Relaxed structures from a DFT study of a Si dangling bond (backed by three Si) near the interface of Al2O3 on Si(001)

They can include metastable forms and reference structures, such as a clean host or a free molecule. Learned potentials proposed many of the starting structures, and made any amorphous part.

A periodic cell (Al54H3O93Si104, charge -1), relaxed in r2SCAN:
254
Lattice="10.8885 0 0 0 10.8885 0 0.0498 0.3116 31.9149" pbc="T T T"
O 1.48 4.253 0.016
O 4.048 7.092 0.109
Si 7.846 8.674 0.295
Si 0.261 5.298 0.525
Si 5.154 5.948 0.547
Si 6.093 10.35 0.462
Si 8.37 2.564 0.567
Si 10.675 0.395 0.699
Si 2.583 3.195 0.7
Si 3.07 8.26 0.727
Si 6.862 1.303 1.832
Si 1.393 6.971 1.81
Si 6.87 7.073 1.771
Si 9.403 9.637 1.816
Si 1.432 1.543 1.94
Si 9.575 4.17 1.867
Si 4.128 4.355 1.98
Si 4.357 9.693 1.986
Si 5.531 2.836 3.137
Si 8.197 5.623 3.118
Si 0.011 8.337 3.137
Si 2.856 0.152 3.211
Si 8.227 0.123 3.325
Si 0.017 2.856 3.312
Si 2.72 5.666 3.309
Si 5.567 8.262 3.35
Si 6.866 4.236 4.516
Si 9.563 6.963 4.538
Si 1.412 9.68 4.523
Si 4.161 1.542 4.583
Si 1.39 4.252 4.634
Si 9.564 1.503 4.667
Si 4.118 6.977 4.662
Si 6.888 9.647 4.689
Si 0.077 0.134 5.949
Si 5.499 5.57 5.934
Si 5.497 0.163 5.973
Si 2.779 2.88 5.955
Si 8.199 2.907 5.959
Si 0.023 5.622 5.957
Si 2.744 8.348 5.962
Si 8.253 8.289 5.997
Si 1.418 1.506 7.321
Si 6.855 1.531 7.336
Si 4.141 4.235 7.312
Si 9.562 4.256 7.329
Si 6.853 6.93 7.324
Si 1.4 6.977 7.327
Si 4.114 9.692 7.329
Si 9.613 9.675 7.329
Si 2.761 0.149 8.701
Si 8.241 0.155 8.676
Si 0.038 2.871 8.674
Si 5.484 2.891 8.688
Si 2.782 5.602 8.667
Si 8.212 5.598 8.707
Si 0.06 8.333 8.705
Si 5.487 8.314 8.673
Si 4.126 1.519 10.031
Si 1.408 4.24 10.02
Si 9.571 6.99 10.047
Si 6.87 9.677 10.027
Si 9.576 1.513 10.078
Si 6.853 4.235 10.063
Si 4.14 6.948 10.058
Si 1.401 9.683 10.088
Si 5.526 0.184 11.361
Si 2.749 2.858 11.381
Si 8.182 2.862 11.437
Si 0.049 5.621 11.366
Si 5.538 5.617 11.437
Si 2.767 8.3 11.418
Si 8.213 8.33 11.433
Si 0.033 0.147 11.47
Si 4.165 4.184 12.694
Si 9.545 4.297 12.708
Si 4.188 9.694 12.674
Si 1.407 1.528 12.806
Si 6.834 1.488 12.838
Si 1.385 6.939 12.782
Si 6.906 6.973 12.852
Si 9.523 9.688 12.851
Si 2.825 5.526 14.012
Si 10.845 2.947 14.062
Si 5.531 8.427 14.106
Si 2.857 10.999 14.063
Si 5.452 2.867 14.17
Si 8.275 5.577 14.23
Si 10.88 8.282 14.169
Si 8.152 0.153 14.282
Si 4.152 6.978 15.267
Si 1.444 4.198 15.37
Si 1.439 9.681 15.373
Si 9.499 1.665 15.531
Si 6.829 4.2 15.543
Si 4.1 1.479 15.567
Si 9.598 6.949 15.691
Si 6.766 9.688 15.728
Si 0.463 0.612 16.422
Si 2.16 2.292 16.581
Si 2.674 8.145 16.624
Si 5.688 5.908 16.653
Si 0.519 5.813 16.763
Si 7.972 8.104 17.039
Si 5.587 0.437 17.108
Si 7.954 2.734 17.056
O 1.574 7.024 17.172
O 6.85 6.908 17.305
O 6.962 1.389 17.526
H 4.892 5.365 17.771
O 3.595 8.726 17.807
H 0.153 0.324 17.852
O 2.194 2.365 18.247
O 0.431 5.046 18.211
O 8.518 8.754 18.41
O 8.287 3.355 18.487
O 5.184 0.384 18.748
Al 1.61 0.861 19.293
Al 1.056 3.637 19.258
O 1.502 10.036 19.292
Al 7.018 0.891 19.424
Al 3.738 8.273 19.465
O 8.78 0.615 19.616
O 2.498 4.678 19.608
O 5.44 7.625 19.609
O 0.338 2.06 19.689
O 5.417 4.709 19.836
Al 1.161 6.059 19.759
O 7.925 5.621 19.875
Al 8.647 9.638 19.947
Al 6.262 6.164 20.047
O 2.253 7.482 20.012
O 10.694 7.219 20.104
Al 7.637 3.783 20.162
O 6.582 2.304 20.328
O 6.907 10.164 20.323
Al 4.431 0.213 20.436
Al 0.862 8.792 20.37
O 2.885 1.058 20.525
Al 9.831 1.604 20.642
Al 3.905 4.436 20.588
O 0.265 4.694 20.578
Al 9.13 6.633 20.723
O 4.284 9.404 20.716
O 10.174 9.637 20.818
Al 6.028 8.714 20.991
O 8.088 8.112 21.105
O 9.074 3.136 21.176
O 4.135 3.04 21.639
O 6.11 6.63 21.797
O 5.236 0.734 21.935
O 3.414 5.507 22.013
O 10.622 0.937 22.054
Al 2.799 1.927 22.07
Al 5.853 2.505 22.082
O 6.933 4.064 22.066
O 1.383 9.222 22.126
Al 10.455 4.434 22.161
O 9.093 5.69 22.25
O 1.514 3.142 22.366
Al 10.641 10.04 22.533
Al 4.659 6.473 22.769
O 6.224 9.145 22.754
O 7.376 1.675 22.915
Al 8.212 8.45 22.912
Al 6.677 10.938 22.927
Al 8.332 3.126 22.988
Al 2.182 4.655 22.989
O 0.729 5.617 23.067
Al 7.229 5.58 23.119
O 10.003 8.306 23.193
O 3.987 7.969 23.277
O 8.364 10.225 23.261
O 2.175 0.919 23.352
Al 2.435 8.781 23.426
Al 0.422 1.801 23.541
O 10.075 3.171 23.462
O 5.303 2.732 23.979
O 5.492 5.568 23.998
Al 10.91 6.995 23.97
O 7.657 7.155 23.979
O 7.955 4.35 24.323
Al 4.987 9.188 24.294
O 10.749 10.834 24.255
O 3.003 4.11 24.422
O 5.751 10.836 24.519
O 1.471 7.855 24.59
Al 4.756 4.204 24.724
O 3.221 9.788 24.713
Al 9.133 10.507 24.858
Al 2.166 0.459 25.111
Al 5.089 1.431 25.113
O 1.049 2.065 25.316
O 10.247 6.156 25.369
Al 8.869 5.058 25.616
O 3.46 1.589 25.729
Al 7.4 7.684 25.676
O 5.707 8.288 25.657
O 8.541 9.071 25.713
Al 2.314 3.184 25.88
O 8.573 0.654 26.183
Al 1.993 8.433 26.227
O 1.446 10.221 26.444
O 4.478 4.344 26.498
O 1.848 4.941 26.506
O 7.713 6.091 26.459
O 5.891 2.039 26.575
O 9.874 4.214 26.825
O 3.467 7.439 26.776
Al 0.282 5.736 26.929
Al 3.372 5.702 27.086
Al 7.367 1.383 27.192
O 0.793 7.514 27.189
Al 5.181 8.108 27.432
Al 8.228 9.746 27.396
Al 4.724 2.868 27.694
O 7.256 8.276 27.678
O 2.713 2.915 27.766
Al 0.419 10.852 27.768
Al 9.684 2.97 28.018
O 9.941 9.714 27.965
O 7.969 2.65 28.203
Al 7.617 6.582 28.194
O 7.052 10.888 28.21
O 5.652 6.542 28.276
O 10.62 1.507 28.353
O 4.688 9.436 28.375
O 9.451 6.862 28.515
Al 10.642 8.123 28.499
O 0.534 5.21 28.685
O 4.427 1.356 28.762
O 3.312 5.282 28.87
O 1.81 10.933 28.942
Al 2.701 1.54 28.966
O 5.599 3.783 28.966
Al 1.91 4.187 28.973
Al 5.455 10.756 29.139
O 7.969 5.217 29.306
Al 5.001 5.407 29.442
Al 7.277 3.637 29.555
Al 9.821 5.399 29.631
O 9.926 3.509 29.699
O 1.647 2.665 29.937
O 0.615 8.566 29.866
Al 10.841 2.054 30.221
Al 1.414 9.934 30.394
O 5.672 10.959 30.847
O 0.39 0.405 31.039
O 5.543 5.554 31.048
O 7.547 3.16 31.168
O 10.33 6.016 31.158
H 3.457 2.891 31.534
O 2.64 9.615 31.509
O 9.788 1.968 31.889

A periodic cell (Al54H3O93Si104, net moment 1 μB), relaxed in r2SCAN:
254
Lattice="10.8885 0 0 0 10.8885 0 0.0498 0.3116 31.9149" pbc="T T T"
O 1.444 4.239 0.041
O 4.031 7.089 0.112
Si 8.364 2.577 0.549
Si 0.231 5.292 0.528
Si 5.099 5.914 0.532
Si 5.989 10.436 0.492
Si 10.694 0.437 0.681
Si 2.557 3.184 0.699
Si 3.036 8.251 0.715
Si 7.712 8.779 0.698
Si 6.86 1.337 1.839
Si 1.377 6.957 1.809
Si 6.803 6.958 1.841
Si 9.56 4.161 1.877
Si 9.499 9.691 1.886
Si 1.425 1.547 1.961
Si 4.099 4.337 1.984
Si 4.302 9.678 1.999
Si 2.834 0.152 3.236
Si 5.51 2.837 3.153
Si 8.202 5.584 3.168
Si 0.032 8.309 3.179
Si 8.201 0.135 3.345
Si 10.89 2.853 3.325
Si 2.703 5.657 3.313
Si 5.537 8.268 3.369
Si 6.85 4.214 4.548
Si 4.151 1.535 4.6
Si 1.378 4.245 4.646
Si 9.553 6.954 4.566
Si 1.412 9.672 4.556
Si 9.559 1.501 4.686
Si 4.099 6.957 4.676
Si 6.879 9.638 4.703
Si 0.064 0.124 5.967
Si 5.486 0.154 5.988
Si 2.766 2.873 5.969
Si 8.187 2.889 5.985
Si 0.017 5.61 5.977
Si 5.486 5.56 5.951
Si 2.742 8.335 5.986
Si 8.241 8.281 6.016
Si 1.408 1.497 7.335
Si 4.128 4.224 7.328
Si 9.555 4.243 7.345
Si 6.842 6.919 7.339
Si 1.393 6.963 7.345
Si 4.109 9.682 7.346
Si 9.603 9.665 7.345
Si 6.845 1.516 7.356
Si 2.751 0.138 8.713
Si 8.231 0.142 8.693
Si 0.029 2.859 8.69
Si 5.473 2.88 8.701
Si 2.773 5.589 8.684
Si 8.203 5.587 8.719
Si 0.051 8.322 8.717
Si 5.479 8.303 8.689
Si 4.117 1.508 10.041
Si 1.399 4.228 10.034
Si 6.862 9.663 10.042
Si 9.568 1.501 10.091
Si 6.844 4.223 10.073
Si 4.131 6.936 10.071
Si 9.562 6.978 10.057
Si 1.392 9.672 10.098
Si 5.517 0.172 11.37
Si 2.74 2.845 11.391
Si 8.173 2.851 11.446
Si 0.039 5.609 11.376
Si 5.531 5.606 11.446
Si 2.757 8.288 11.427
Si 8.206 8.316 11.444
Si 0.025 0.134 11.48
Si 4.156 4.172 12.7
Si 9.535 4.285 12.716
Si 4.178 9.681 12.68
Si 1.399 1.515 12.814
Si 6.826 1.476 12.844
Si 1.376 6.928 12.79
Si 6.898 6.96 12.861
Si 9.515 9.676 12.859
Si 2.816 5.513 14.016
Si 10.837 2.935 14.066
Si 5.522 8.415 14.11
Si 2.848 10.985 14.067
Si 5.442 2.855 14.174
Si 8.266 5.564 14.237
Si 10.87 8.269 14.176
Si 8.144 0.141 14.287
Si 4.141 6.967 15.269
Si 1.437 4.186 15.373
Si 1.428 9.67 15.378
Si 9.491 1.654 15.532
Si 6.817 4.189 15.546
Si 4.093 1.465 15.567
Si 9.59 6.935 15.695
Si 6.758 9.675 15.728
Si 0.452 0.601 16.426
Si 2.154 2.278 16.581
Si 2.664 8.133 16.625
Si 5.677 5.897 16.655
Si 0.512 5.799 16.767
Si 7.964 8.091 17.04
Si 5.582 0.423 17.105
Si 7.945 2.723 17.052
O 1.566 7.012 17.174
O 6.843 6.894 17.304
O 6.955 1.377 17.52
H 4.88 5.357 17.773
O 3.592 8.718 17.799
H 0.139 0.312 17.854
O 2.196 2.35 18.244
O 0.424 5.03 18.212
O 8.51 8.746 18.407
O 8.278 3.346 18.482
O 5.182 0.369 18.743
Al 1.61 0.848 19.291
Al 1.064 3.623 19.253
O 1.503 10.023 19.281
Al 7.016 0.883 19.417
Al 3.736 8.266 19.458
O 8.778 0.608 19.607
O 2.507 4.669 19.588
O 5.438 7.621 19.594
O 0.339 2.049 19.684
O 5.43 4.694 19.827
Al 1.167 6.046 19.753
O 7.926 5.616 19.862
Al 8.645 9.634 19.941
Al 6.263 6.159 20.024
O 2.254 7.471 20.006
O 10.696 7.205 20.095
Al 7.623 3.779 20.152
O 6.578 2.292 20.324
O 6.904 10.162 20.327
Al 4.432 0.199 20.43
Al 0.861 8.778 20.358
O 2.887 1.044 20.518
Al 9.828 1.601 20.632
Al 3.911 4.424 20.572
O 0.289 4.676 20.583
Al 9.126 6.632 20.707
O 4.283 9.391 20.715
O 10.175 9.628 20.807
Al 6.028 8.702 20.982
O 8.085 8.108 21.093
O 9.07 3.134 21.166
O 4.136 3.033 21.629
O 6.108 6.625 21.779
O 5.226 0.727 21.935
O 10.616 0.93 22.046
O 3.412 5.495 21.999
Al 2.814 1.906 22.066
Al 5.851 2.497 22.072
O 6.93 4.057 22.057
Al 10.441 4.434 22.149
O 1.384 9.211 22.114
O 9.088 5.69 22.236
O 1.527 3.114 22.38
Al 10.647 10.034 22.52
O 6.223 9.134 22.748
Al 4.656 6.466 22.75
O 7.37 1.667 22.912
Al 8.212 8.444 22.896
Al 6.673 10.928 22.916
Al 8.329 3.117 22.976
Al 2.179 4.644 22.974
O 0.725 5.604 23.06
Al 7.227 5.575 23.1
O 10.002 8.302 23.182
O 2.18 0.891 23.34
O 3.987 7.961 23.267
O 8.359 10.217 23.256
Al 2.433 8.768 23.413
Al 0.429 1.806 23.516
O 10.073 3.168 23.45
O 5.296 2.729 23.97
O 5.492 5.569 23.984
Al 10.909 6.99 23.951
O 7.66 7.146 23.962
O 10.756 10.819 24.248
O 7.954 4.346 24.312
Al 4.987 9.175 24.283
O 2.998 4.127 24.426
O 5.743 10.825 24.51
O 1.47 7.841 24.578
Al 4.758 4.205 24.709
O 3.21 9.758 24.727
Al 9.141 10.485 24.843
Al 2.154 0.444 25.093
Al 5.082 1.422 25.095
O 1.044 2.057 25.3
O 10.254 6.158 25.36
Al 8.873 5.06 25.596
O 3.454 1.576 25.707
Al 7.404 7.677 25.651
O 5.715 8.286 25.651
O 8.557 9.047 25.705
Al 2.318 3.164 25.854
O 8.565 0.611 26.191
Al 2.006 8.44 26.201
O 7.722 6.095 26.449
O 1.441 10.221 26.438
O 4.496 4.344 26.487
O 1.851 4.916 26.545
O 5.883 2.02 26.566
O 9.875 4.222 26.814
O 3.474 7.437 26.761
Al 0.285 5.745 26.915
Al 3.392 5.703 27.063
Al 7.361 1.372 27.181
O 0.804 7.521 27.185
Al 5.189 8.11 27.422
Al 8.231 9.752 27.368
O 2.733 2.895 27.736
Al 4.729 2.864 27.678
O 7.254 8.288 27.685
Al 0.412 10.862 27.743
Al 9.678 2.979 27.998
O 9.941 9.723 27.962
O 7.966 2.65 28.181
Al 7.618 6.587 28.175
O 7.054 10.888 28.219
O 10.62 1.519 28.337
O 5.658 6.542 28.267
O 4.683 9.426 28.381
O 9.44 6.886 28.532
Al 10.646 8.131 28.486
O 0.519 5.226 28.682
O 4.431 1.354 28.771
O 3.318 5.279 28.846
Al 2.702 1.541 28.948
Al 1.909 4.193 28.877
O 1.8 10.938 28.933
O 5.603 3.775 28.956
Al 5.453 10.755 29.121
O 7.962 5.223 29.298
Al 5.002 5.398 29.418
Al 7.284 3.636 29.533
Al 9.816 5.409 29.62
O 9.91 3.514 29.687
O 1.648 2.691 29.897
O 0.567 8.578 29.891
Al 10.852 2.073 30.182
Al 1.404 9.94 30.376
O 5.691 10.928 30.841
O 0.397 0.428 31.032
O 5.522 5.549 31.037
O 7.535 3.159 31.155
O 10.292 6.014 31.17
H 3.425 2.87 31.538
O 2.624 9.614 31.501
O 9.783 1.982 31.885

A periodic cell (Al54H3O93Si104, charge +1), relaxed in r2SCAN:
254
Lattice="10.8885 0 0 0 10.8885 0 0.0498 0.3116 31.9149" pbc="T T T"
O 1.421 4.242 0.059
O 4.008 7.112 0.116
Si 8.36 2.605 0.537
Si 0.212 5.301 0.525
Si 5.047 5.916 0.516
Si 5.92 10.509 0.516
Si 10.699 0.489 0.659
Si 2.544 3.19 0.681
Si 3.006 8.27 0.713
Si 7.59 8.883 1.082
Si 6.851 1.381 1.842
Si 1.364 6.965 1.809
Si 9.55 4.173 1.884
Si 6.784 6.899 1.873
Si 9.561 9.719 1.913
Si 1.425 1.564 1.968
Si 4.082 4.338 1.982
Si 4.26 9.701 2.006
Si 5.499 2.858 3.166
Si 8.214 5.574 3.208
Si 0.048 8.304 3.21
Si 2.816 0.173 3.258
Si 10.889 2.869 3.327
Si 2.692 5.665 3.31
Si 8.168 0.15 3.352
Si 5.532 8.319 3.378
Si 4.147 1.549 4.613
Si 6.845 4.212 4.571
Si 9.552 6.965 4.591
Si 1.417 9.68 4.579
Si 9.573 1.504 4.687
Si 1.377 4.255 4.654
Si 4.103 6.95 4.67
Si 6.877 9.656 4.737
Si 0.063 0.126 5.981
Si 5.479 0.172 6.01
Si 2.763 2.885 5.98
Si 8.187 2.881 5.993
Si 0.019 5.616 5.99
Si 5.49 5.569 5.963
Si 2.759 8.342 5.991
Si 8.241 8.289 6.036
Si 1.408 1.506 7.344
Si 4.126 4.234 7.337
Si 6.847 1.522 7.374
Si 9.558 4.242 7.35
Si 6.841 6.927 7.354
Si 1.403 6.967 7.351
Si 4.112 9.688 7.361
Si 9.603 9.673 7.362
Si 2.748 0.143 8.721
Si 8.232 0.147 8.709
Si 0.03 2.864 8.7
Si 5.475 2.891 8.71
Si 2.775 5.595 8.697
Si 8.205 5.587 8.723
Si 0.058 8.327 8.722
Si 5.481 8.309 8.704
Si 4.119 1.513 10.045
Si 1.4 4.232 10.043
Si 9.57 1.507 10.102
Si 6.847 4.229 10.082
Si 4.133 6.942 10.082
Si 9.567 6.98 10.059
Si 1.394 9.676 10.107
Si 6.865 9.667 10.055
Si 5.518 0.179 11.376
Si 2.741 2.848 11.395
Si 0.041 5.614 11.382
Si 2.759 8.292 11.435
Si 8.211 8.317 11.448
Si 0.027 0.138 11.488
Si 8.174 2.855 11.453
Si 5.534 5.612 11.454
Si 4.159 4.174 12.701
Si 9.537 4.29 12.72
Si 4.181 9.686 12.684
Si 1.403 1.517 12.819
Si 6.828 1.48 12.849
Si 1.377 6.931 12.795
Si 6.903 6.964 12.866
Si 9.519 9.677 12.864
Si 2.818 5.515 14.016
Si 10.841 2.939 14.066
Si 5.526 8.419 14.111
Si 2.85 10.987 14.071
Si 5.444 2.857 14.175
Si 8.269 5.568 14.241
Si 10.873 8.271 14.181
Si 8.147 0.141 14.287
Si 4.143 6.97 15.265
Si 1.44 4.187 15.373
Si 1.429 9.672 15.38
Si 9.495 1.656 15.528
Si 6.819 4.192 15.544
Si 4.097 1.466 15.567
Si 9.594 6.936 15.699
Si 6.762 9.676 15.728
Si 0.452 0.602 16.427
Si 2.157 2.278 16.578
Si 2.668 8.136 16.625
Si 5.677 5.899 16.653
Si 0.517 5.8 16.769
Si 7.949 2.726 17.047
Si 7.966 8.091 17.039
Si 5.59 0.425 17.102
O 1.57 7.014 17.171
O 6.845 6.894 17.299
O 6.963 1.379 17.511
H 4.876 5.357 17.767
O 3.603 8.721 17.791
H 0.135 0.313 17.854
O 2.208 2.35 18.238
O 0.433 5.029 18.211
O 8.514 8.75 18.403
O 8.284 3.351 18.474
O 5.194 0.368 18.737
Al 1.624 0.848 19.29
Al 1.082 3.623 19.251
O 1.517 10.024 19.269
Al 7.029 0.888 19.411
Al 3.749 8.271 19.452
O 8.791 0.614 19.598
O 2.527 4.672 19.574
O 5.452 7.627 19.582
O 0.356 2.05 19.684
Al 1.184 6.047 19.749
O 5.45 4.696 19.818
O 7.94 5.623 19.851
Al 8.657 9.643 19.934
Al 6.277 6.167 20.012
O 2.268 7.473 19.999
Al 7.628 3.786 20.143
O 10.71 7.205 20.086
O 6.589 2.294 20.318
Al 0.874 8.779 20.346
O 6.916 10.172 20.327
Al 4.448 0.199 20.425
O 2.904 1.044 20.51
Al 9.838 1.608 20.625
Al 3.929 4.427 20.56
O 0.317 4.674 20.585
Al 9.136 6.642 20.693
O 4.297 9.392 20.711
O 10.189 9.633 20.797
Al 6.042 8.705 20.974
O 8.097 8.117 21.082
O 9.079 3.142 21.156
O 4.151 3.037 21.62
O 6.122 6.631 21.767
O 5.232 0.733 21.934
O 10.618 0.935 22.045
O 6.941 4.062 22.05
O 3.426 5.495 21.992
Al 2.841 1.901 22.059
Al 5.863 2.502 22.063
Al 10.445 4.447 22.139
O 1.397 9.208 22.103
O 9.098 5.702 22.225
O 1.554 3.107 22.392
Al 10.666 10.037 22.509
Al 4.669 6.47 22.736
O 6.239 9.137 22.742
O 7.378 1.673 22.91
Al 8.225 8.451 22.883
Al 6.685 10.932 22.908
Al 8.34 3.121 22.965
Al 2.191 4.649 22.969
O 0.735 5.606 23.053
Al 7.24 5.581 23.085
O 10.014 8.309 23.173
O 2.191 0.88 23.322
O 4.002 7.965 23.257
O 8.371 10.222 23.255
O 10.086 3.18 23.439
Al 2.446 8.764 23.399
Al 0.449 1.823 23.493
Al 10.922 6.996 23.936
O 7.676 7.151 23.95
O 5.3 2.739 23.963
O 5.506 5.58 23.975
O 10.784 10.807 24.246
O 7.966 4.354 24.302
Al 5 9.176 24.271
O 3.003 4.161 24.444
O 5.751 10.826 24.501
O 1.484 7.835 24.568
Al 4.774 4.218 24.701
O 3.213 9.745 24.73
Al 9.165 10.478 24.834
Al 2.149 0.433 25.07
Al 5.086 1.423 25.076
O 1.049 2.059 25.287
O 10.276 6.167 25.354
Al 8.888 5.075 25.578
Al 7.419 7.684 25.631
O 5.733 8.296 25.645
O 3.455 1.566 25.674
O 8.581 9.043 25.705
Al 2.341 3.141 25.834
O 8.581 0.603 26.188
Al 2.029 8.451 26.181
O 7.742 6.11 26.44
O 1.455 10.227 26.435
O 4.533 4.354 26.482
O 5.883 2.007 26.561
O 1.867 4.886 26.619
O 3.493 7.443 26.747
O 9.886 4.241 26.805
Al 0.293 5.764 26.912
Al 3.433 5.713 27.049
Al 7.369 1.37 27.164
O 0.826 7.534 27.183
Al 5.208 8.122 27.412
Al 8.25 9.759 27.358
O 2.785 2.874 27.707
Al 4.754 2.87 27.674
O 7.261 8.305 27.692
Al 0.421 10.878 27.72
Al 9.677 2.991 27.972
O 9.959 9.738 27.965
O 7.97 2.656 28.159
Al 7.63 6.603 28.161
O 7.073 10.896 28.22
O 10.631 1.539 28.313
O 5.672 6.549 28.256
O 4.694 9.425 28.39
O 9.446 6.91 28.536
Al 10.665 8.145 28.481
O 0.513 5.25 28.688
O 4.459 1.357 28.8
Al 1.919 4.215 28.76
O 3.34 5.285 28.83
Al 2.727 1.551 28.938
O 1.803 10.958 28.931
O 5.62 3.78 28.959
Al 5.477 10.754 29.11
O 7.967 5.24 29.292
Al 5.018 5.403 29.4
Al 7.307 3.644 29.514
Al 9.818 5.425 29.608
O 9.896 3.521 29.672
O 1.66 2.729 29.847
O 0.56 8.59 29.909
Al 10.877 2.101 30.131
Al 1.4 9.961 30.363
O 5.754 10.88 30.843
O 0.392 0.463 31.021
O 5.515 5.576 31.032
O 7.523 3.178 31.152
O 10.263 6.021 31.178
H 3.407 2.874 31.52
O 2.606 9.652 31.515
O 9.775 2.012 31.892
